Relaxed structures: amorphous Si48B27Li25 oxide

A learned potential made each cell by melting and quenching, and DFT then relaxed it at 0 K.

A cell of the glass, with its volume free (B10Li10O58Si19), relaxed in r2SCAN+rVV10:
97
Lattice="10.7076 0 0 0 10.7076 0 0 0 10.7076" pbc="T T T"
B 0.246 6.287 0.014
Si 5.579 7.857 0.008
Li 2.193 4.125 0.05
O 4.5 6.606 0.129
Li 6.38 3.592 0.466
O 7.041 7.32 0.587
O 3.089 2.465 0.726
Si 9.362 4.463 0.673
O 0.12 9.737 0.92
O 3.64 4.659 1.125
O 7.853 4.892 1.125
O 10.427 5.614 1.094
B 4.537 5.66 1.105
Si 8.824 1.741 1.19
O 7.244 2.033 1.211
O 5.161 8.868 1.224
Si 4.56 10.343 1.384
O 9.697 3.091 1.459
Si 7.081 6.188 1.72
O 5.176 2.951 1.847
B 3.792 3.311 1.778
O 5.578 5.661 2.021
O 5.599 0.555 2.155
B 6.094 1.9 2.227
O 3.153 10.285 2.169
O 9.234 0.634 2.313
Si 10.255 10.04 2.414
O 3.04 3.291 3.038
O 7.689 6.795 3.088
Li 7.71 8.778 3.066
O 9.548 8.852 3.139
O 2.225 5.545 3.428
Si 2.311 9.904 3.448
O 0.818 10.561 3.351
O 6.69 2.101 3.556
O 2.232 8.272 3.55
B 2.605 4.256 3.855
O 7.916 4.434 4.104
Li 8.095 0.868 4.207
Si 2.658 6.881 4.244
Si 6.758 3.356 4.549
Si 7.989 6.006 4.522
O 4.263 6.77 4.476
O 5.377 4.236 4.577
O 7.339 9.826 4.603
O 2.946 10.565 4.786
Li 9.887 8.248 4.887
Li 0.23 1.148 5.096
O 2.435 4.05 5.244
O 9.325 6.478 5.19
Si 5.196 5.696 5.274
O 9.297 1.872 5.38
O 6.656 6.361 5.447
O 1.892 6.811 5.706
Li 0.139 5.537 5.754
B 7.009 9.453 5.76
O 7.191 2.824 6.018
B 8.6 2.628 6.233
Si 2.69 10.277 6.353
O 4.378 5.325 6.636
O 2.944 8.728 6.62
O 1.158 0.073 6.688
Si 3.242 4.149 6.667
O 10.161 8.737 6.672
B 2.301 7.547 6.824
O 3.885 2.677 6.895
O 6.68 9.075 6.909
Li 9.309 6.868 7.181
O 3.78 0.362 7.254
O 9.103 3.322 7.323
Si 10.635 9.976 7.518
O 10.67 5.675 7.582
B 3.52 1.654 7.693
O 9.446 0.362 7.863
O 2.289 4.453 7.933
Li 6.704 7.287 8.022
O 7.873 5.73 8.065
O 2.157 7.084 8.068
Si 1.315 5.705 8.349
Li 5.594 9.874 8.269
Si 8.423 4.3 8.457
O 2.925 1.81 8.913
O 7.044 0.873 8.985
O 0.549 9.605 9
O 7.218 3.322 9.136
Si 8.596 0.352 9.239
B 6.543 2.16 9.248
O 5.689 8.369 9.253
O 5.271 2.34 9.75
O 9.427 4.313 9.784
O 8.79 9.546 9.872
O 1.229 5.627 10.003
Si 3.847 1.691 10.243
Si 10.338 9.08 10.233
O 10.456 7.481 10.34
O 9.228 1.308 10.385
O 4.179 0.154 10.591

A cell of the glass, with its volume free (B12Li10O61Si19), relaxed in r2SCAN+rVV10:
102
Lattice="10.7846 0 0 0 10.7846 0 0 0 10.7846" pbc="T T T"
O 9.843 6.201 0.195
O 4.264 7.993 0.541
B 0.516 8.83 0.633
O 1.761 8.277 0.713
B 4.429 0.94 0.929
B 4.516 4.356 0.88
O 5.022 5.692 0.967
B 9.375 2.197 1.102
Si 6.678 6.477 1.52
O 5.614 0.742 1.564
Si 9.567 7.021 1.563
Si 3.088 8.131 1.614
O 10.357 8.425 1.551
O 9.713 0.997 1.656
O 3.29 1.144 1.68
O 9.529 3.409 1.741
O 7.387 5.032 1.842
O 8.042 7.481 1.774
O 0.971 10.766 2.005
O 4.469 3.711 2.102
O 7.35 2.45 2.299
Si 2.484 0.107 2.587
B 10.682 0.631 2.552
Si 8.162 3.816 2.557
O 3.04 6.874 2.633
O 3.227 9.452 2.558
O 9.969 5.988 2.744
Si 6.403 1.266 2.908
O 5.915 7.123 2.859
Li 7.074 9.042 2.869
O 7.22 0.059 3.544
Si 4.654 3.538 3.686
B 2.46 6.644 3.834
O 10.594 0.88 3.899
O 5.453 2.134 3.94
O 0.843 4.319 4.026
O 2.262 0.564 4.117
Si 0.067 5.75 4.067
O 1.142 6.964 4.07
O 8.376 4.017 4.162
O 5.431 4.858 4.289
Si 5.88 6.436 4.34
O 3.236 3.293 4.421
Li 8.712 0.431 4.631
B 0.996 0.828 4.812
O 3.164 6.011 4.805
O 7.429 6.393 4.837
Si 1.787 3.497 5.077
Si 8.38 5.187 5.307
O 5.148 7.526 5.269
O 9.902 5.766 5.377
Li 2.799 10.031 5.442
O 1.126 2.093 5.566
O 0.872 10.507 5.78
O 4.446 10.016 6.121
O 1.966 4.397 6.438
Si 2.839 5.781 6.386
Si 5.268 8.699 6.416
O 9.106 10.448 6.439
O 6.885 8.928 6.6
O 7.937 4.66 6.767
O 1.987 7.079 6.794
Si 10.606 10.059 6.937
Li 4.824 0.984 6.984
O 6.837 0.645 7.144
O 10.589 8.449 7.153
O 4.073 5.61 7.385
Si 7.734 10.087 7.353
Li 1.588 1.492 7.495
B 7.011 1.917 7.708
O 5.952 2.671 7.838
O 4.664 8.005 7.784
Si 1.01 7.678 7.906
O 8.365 2.171 8.112
O 6.253 6.298 8.077
Si 7.483 5.332 8.182
B 4.86 6.617 8.173
O 0.37 0.007 8.305
O 3.271 1.393 8.309
O 8.71 6.364 8.627
O 1.807 8.822 8.725
O 0.551 6.438 8.844
O 8.133 9.691 8.834
O 10.045 4.138 9.239
Li 3.519 4.839 9.169
Li 4.792 2.556 9.27
Si 8.718 3.158 9.342
Li 7.447 7.947 9.288
O 7.504 4.25 9.422
Si 9.995 5.77 9.44
Li 3.582 8.448 9.397
B 1.169 10.018 9.352
B 3.221 0.769 9.49
O 4.32 6.495 9.528
Li 9.335 10.657 9.909
O 2.208 10.77 9.976
O 4.366 0.888 10.344
O 0.156 9.59 10.345
O 4.132 3.815 10.528
O 8.946 2.117 10.576
B 4.967 6.814 10.748
O 6.406 7.12 10.783

A cell of the glass, with its volume free (B10Li10O58Si19), relaxed in r2SCAN+rVV10:
97
Lattice="10.778 0 0 0 10.778 0 0 0 10.778" pbc="T T T"
B 4.575 1.923 0.129
O 6.606 9.55 0.106
O 5.485 4.554 0.286
O 10.001 10.04 0.26
O 4.092 8.971 0.597
O 1.105 1.298 0.743
Li 9.056 7.051 0.674
Si 5.218 10.099 0.763
Li 8.187 10.498 0.808
Si 2.711 8.281 0.964
O 7.679 5.542 1.154
O 4.91 2.489 1.302
O 1.145 5.216 1.402
B 5.068 3.924 1.536
Si 0.047 9.688 1.547
O 1.623 9.296 1.568
O 3.607 4.395 1.841
B 0.423 1.402 1.941
O 2.976 7.036 1.96
Si 2.517 5.514 2.203
O 10.069 8.384 2.248
O 5.349 10.398 2.332
O 0.147 2.618 2.447
O 7.686 0.039 2.604
O 0.002 0.237 2.568
Si 7.395 4.813 2.579
O 8.431 3.555 2.715
O 5.89 4.229 2.657
B 6.477 10.634 3.115
Si 9.764 3.107 3.489
B 10.053 7.995 3.563
Li 2.995 3.327 3.716
Li 9.044 0.239 3.817
O 2.12 5.277 3.793
O 7.679 5.855 3.803
O 0.069 6.971 3.971
O 10.4 4.414 4.201
O 9.269 8.713 4.428
Si 0.667 5.568 4.487
O 6.22 10.636 4.495
O 9.485 1.982 4.582
O 2.137 2.348 5.016
B 7.639 5.722 5.2
O 3.654 0.18 5.344
Li 0.356 1.823 5.402
Li 7.902 2.761 5.441
Si 5.157 10.403 5.68
O 7.514 4.581 5.864
O 7.783 6.973 5.874
Si 8.75 8.243 5.923
Si 2.717 1.294 6.05
O 0.842 5.645 6.102
O 5.011 8.815 6.061
O 8.174 9.572 6.609
O 1.338 0.571 6.696
O 7.763 1.455 6.721
O 10.11 7.85 6.734
O 5.581 0.401 7.008
Si 0.103 6.546 7.243
O 3.41 1.922 7.37
O 4.494 6.577 7.383
Si 8.361 0.148 7.49
Si 4.844 8.176 7.532
B 6.542 1.211 7.664
O 4.109 4.328 7.792
Li 7.326 4.296 7.76
Li 2.422 5.278 7.894
O 9.89 0.156 7.994
B 4.937 5.439 8.008
O 1.419 7.091 8.012
O 5.997 2.478 8.095
O 9.885 5.572 8.061
Si 0.712 0.29 8.166
O 3.491 8.773 8.235
Si 4.416 2.772 8.27
O 6.12 8.484 8.441
O 7.299 0.387 8.687
O 6 5.322 8.785
Si 2.078 8.324 8.834
O 1.086 9.603 8.756
O 1.045 1.495 9.166
B 9.368 5.486 9.348
Li 9.842 9.218 9.447
O 8.121 5.006 9.548
O 2.049 4.955 9.683
O 8.484 8.03 9.726
O 4.011 2.664 9.85
Si 6.919 8.29 9.848
O 2.103 7.759 10.334
B 0.8 2.042 10.4
Li 3.659 4.471 10.446
O 10.244 5.761 10.385
O 0.233 3.275 10.501
Si 6.708 5.467 10.454
Si 0.799 4.809 10.637
O 6.233 7.026 10.58
O 4.723 0.593 10.67

A cell of the glass, with its volume free (B11Li9O59Si19), relaxed in r2SCAN+rVV10:
98
Lattice="10.9583 0 0 0 10.9583 0 0 0 10.9583" pbc="T T T"
O 4.928 6.398 0.017
O 0.289 2.161 0.077
O 7.588 6.333 0.233
B 10.044 2.596 0.49
B 7.414 9.339 0.536
O 8.925 1.754 0.568
O 9.761 3.895 0.879
Li 7.831 4.357 0.851
B 8.587 7.084 0.917
O 8.502 8.439 0.97
O 1.826 10.182 1.013
B 0.416 10.285 0.953
Si 5.052 3.634 1.31
B 4.383 6.23 1.252
O 9.569 6.394 1.532
O 1.057 5.248 1.72
O 6.97 10.032 1.721
O 4.192 2.351 1.819
O 4.161 4.979 1.758
Si 10.487 5.058 1.843
O 6.513 3.65 1.923
O 4.29 10.275 1.856
O 4.134 7.308 2.045
O 10.639 10.618 2.004
Si 2.749 10.524 2.27
Li 8.949 9.952 2.371
Li 2.448 4.648 2.602
Si 5.677 10.128 2.669
O 2.505 1.072 2.854
B 3.272 2.246 2.857
Li 6.774 2.161 2.96
O 10.013 4.536 3.346
Li 0.519 0.76 3.391
O 5.904 0.515 3.542
O 2.261 9.618 3.532
Si 4.545 7.541 3.594
O 5.538 8.81 3.639
O 3.099 3.224 3.753
O 7.941 5.852 4.184
O 5.291 6.213 4.165
B 2.102 8.437 4.178
O 7.938 10.534 4.341
O 3.202 7.669 4.47
O 0.891 7.983 4.567
B 6.777 0.428 4.702
Si 9.303 5.086 4.657
O 7.254 1.856 4.883
O 0.493 2.165 4.863
Li 4.164 4.325 4.896
O 10.43 0.011 5.022
Si 6.583 5.821 5.043
O 9.413 8.515 5.219
Li 1.933 3.321 5.267
Si 9.088 10.084 5.369
B 10.662 1.34 5.485
O 6.25 4.268 5.497
O 10.267 6.057 5.521
Si 10.708 7.619 5.634
O 8.8 3.908 5.706
O 6.039 10.813 5.791
Si 7.368 3.1 5.889
O 2.893 4.795 6.165
O 6.794 6.817 6.291
O 9.948 1.658 6.651
O 8.615 10.425 6.904
B 6.014 10.356 7.028
O 4.336 6.861 7.143
O 0.211 8.005 7.125
Li 10.555 3.374 7.198
O 7.116 2.63 7.414
Si 3.159 5.72 7.424
Si 5.803 7.403 7.432
O 5.88 9.034 7.463
Si 9.651 0.453 7.706
O 1.918 6.632 7.944
B 1.284 7.824 7.984
O 10.933 10.536 8.018
O 6.012 0.255 8.122
Si 6.152 1.848 8.473
O 4.689 2.492 8.453
O 0.666 2.858 8.482
O 3.684 4.898 8.727
O 6.391 6.88 8.851
O 1.654 8.822 8.862
O 9.057 1.131 9.005
Si 0.905 10.214 9.307
Li 6.274 9.827 9.388
O 1.804 0.587 9.505
Si 3.969 3.531 9.499
Si 1.317 2.163 9.719
O 6.82 1.795 9.954
O 2.687 2.9 10.216
Si 8.178 0.96 10.338
Si 6.294 7.043 10.448
O 7.843 10.357 10.52
O 10.91 10.012 10.615
O 5.089 3.734 10.654
O 6.333 8.612 10.82

A cell of the glass, with its volume free (B10Li10O58Si19), relaxed in r2SCAN+rVV10:
97
Lattice="10.7814 0 0 0 10.7814 0 0 0 10.7814" pbc="T T T"
O 10.528 10.578 0.118
O 0.464 7.74 0.242
Si 9.399 3.6 0.32
O 5.845 4.587 0.309
O 5.479 7.289 0.333
O 4.281 9.672 0.313
O 7.878 2.887 0.361
O 3.493 5.608 0.388
O 9.42 5.075 0.868
O 10.39 2.585 1.14
Si 5.022 8.535 1.208
B 1.081 7.988 1.384
Li 3.333 0.544 1.645
Li 2.136 5.193 1.628
Si 0.3 10.563 1.657
B 0.782 2.395 1.78
O 6.346 9.219 1.842
O 1.262 1.095 1.855
O 1.229 9.279 1.913
Li 7.473 2.271 2.166
O 1.691 7.004 2.201
O 1.519 3.392 2.387
O 4.074 8.132 2.455
Li 8.628 5.09 2.571
O 7.69 0.48 2.728
O 5.04 0.551 2.754
O 9.948 10.622 2.777
Si 6.324 10.386 2.961
O 3.354 2.093 3.126
O 8.4 3.31 3.283
Si 2.908 7.362 3.266
B 8.862 0.282 3.447
B 2.46 3.043 3.427
O 3.458 5.942 3.812
B 4.166 1.1 3.875
O 3.277 0.017 4.279
O 2.377 8.324 4.444
O 6.453 9.737 4.421
O 2.354 3.764 4.573
O 7.982 5.379 4.647
O 8.826 0.492 4.781
Si 8.211 3.72 4.796
O 4.951 1.597 4.927
Si 3.34 4.967 5.158
Si 3.084 9.554 5.249
O 4.768 4.223 5.443
O 6.408 7.337 5.457
O 7.032 3.004 5.633
O 9.554 3.528 5.71
Si 6.026 8.894 5.718
O 10.514 9.946 5.798
Si 5.44 2.8 5.852
Si 7.639 6.394 5.866
O 4.433 8.934 5.912
B 9.405 10.732 5.899
O 8.92 7.308 6.275
O 2.805 5.73 6.42
O 2.168 9.895 6.539
B 10.318 4.035 6.682
O 10.571 5.362 6.906
Si 0.711 9.411 6.976
O 6.749 9.414 7.036
O 8.863 0.189 7.11
O 7.344 5.439 7.124
O 0.576 7.807 7.167
O 5.088 2.355 7.388
Si 10.044 6.841 7.375
O 0.261 3.164 7.49
Li 3.614 7.054 7.611
Li 1.657 5.033 7.666
Si 7.722 10.266 8.047
B 6.94 5.195 8.396
O 6.905 0.784 8.546
O 0.363 9.986 8.465
Si 5.417 1.36 8.628
O 4.372 0.133 8.73
B 10.75 2.824 8.781
O 7.082 3.91 8.847
O 9.57 6.895 8.885
O 4.062 5.714 9.037
O 3.119 8.476 8.959
O 6.444 6.181 9.191
O 8.234 9.336 9.203
O 0.623 1.75 9.293
Li 7.762 7.557 9.293
Li 1.504 7.574 9.382
O 9.896 3.566 9.534
O 1.662 5.59 9.501
Si 3.533 9.843 9.628
Si 0.748 0.211 9.665
B 2.935 5.599 9.895
Li 9.848 8.73 9.909
O 5.452 2.22 10.034
O 2.252 10.742 10.165
Si 6.555 3.383 10.29
Si 5.125 5.888 10.353
Li 10.509 6.053 10.354

A cell of the glass, with its volume free (B11Li11O60Si19), relaxed in r2SCAN+rVV10:
101
Lattice="10.7938 0 0 0 10.7938 0 0 0 10.7938" pbc="T T T"
O 0.7 8.529 0.028
O 6.236 8.225 0.101
O 4.714 10.68 0.119
Li 0.479 0.622 0.198
O 10.486 3.541 0.254
O 3.248 6.271 0.285
O 4.809 3.104 0.461
Si 3.255 10.139 0.507
O 2.233 0.547 0.584
O 9.208 0.779 0.582
O 8.924 8.995 0.641
Si 10.153 7.903 0.689
O 7.393 6.226 0.82
B 6.51 7.299 0.999
O 7.307 3.627 1.196
Li 5.912 9.787 1.25
O 1.142 5.339 1.506
Si 8.785 10.352 1.62
Si 10.767 4.238 1.679
Si 2.699 5.709 1.697
B 4.412 3.369 1.763
Si 7.804 5.028 1.836
O 3.355 9.269 1.901
O 3.567 4.387 2.086
O 9.365 4.868 2.217
O 5.948 7.381 2.31
O 10.368 7.662 2.287
O 7.356 10.528 2.262
O 10.086 10.247 2.609
O 4.911 2.569 2.743
O 0.555 3.136 2.723
O 2.856 6.849 2.815
O 6.933 5.344 3.187
Si 2.83 8.443 3.157
B 6.159 6.484 3.313
Li 6.33 0.793 3.449
Si 10.593 8.886 3.351
O 1.373 8.928 3.685
O 2.708 2.16 4.12
Si 1.393 3.117 4.112
Si 4.312 2.465 4.288
O 1.94 4.631 4.431
O 3.833 8.62 4.421
O 5.589 6.617 4.542
O 9.687 8.727 4.662
O 5.231 1.382 4.97
O 4.427 3.982 4.979
O 0.41 2.624 5.289
Li 6.495 5.007 5.444
Si 4.489 7.488 5.361
Si 3.125 4.826 5.527
O 3.357 6.406 5.813
O 8.195 5.46 5.921
B 10.286 3.331 6.027
O 7.473 8.083 6.027
Si 9.096 8.363 6.119
O 10.444 4.688 6.17
B 9.448 5.665 6.181
O 9.304 2.545 6.548
O 9.945 6.996 6.507
O 5.179 8.254 6.608
Li 5.74 1.373 6.745
B 6.477 8.672 6.776
B 8.074 2.174 6.939
O 2.608 4.125 6.886
O 7.026 3.066 7.036
O 7.674 0.866 7.074
O 9.152 9.671 7.085
O 5.768 5.371 7.285
Li 0.941 7.079 7.31
Li 7.378 6.332 7.428
O 6.746 9.599 7.728
B 8.013 10.394 7.721
O 4.713 2.987 8.02
Si 6.037 3.985 7.959
Li 10.757 10.261 8.04
O 1.017 8.774 8.13
Si 3.183 3.502 8.25
O 0.518 3.249 8.598
O 2.518 2.097 8.743
B 1.112 1.981 8.816
O 8.332 7.138 8.863
O 9.367 4.997 9.006
O 0.452 0.891 9.103
O 2.005 6.72 9.134
O 8.359 10.592 9.126
O 8.907 2.453 9.296
O 3.12 4.617 9.414
Si 10.017 3.616 9.492
O 6.537 4.059 9.508
B 9.115 6.29 9.491
Si 1.668 8.339 9.495
Li 5.058 9.183 9.716
B 2.795 5.863 9.847
Li 7.771 8.659 9.78
Si 8.355 1.131 10.029
O 3.034 9.042 10.027
Li 3.648 1.527 10.435
O 6.833 1.57 10.426
O 9.843 6.56 10.665
Si 6.384 3.082 10.775
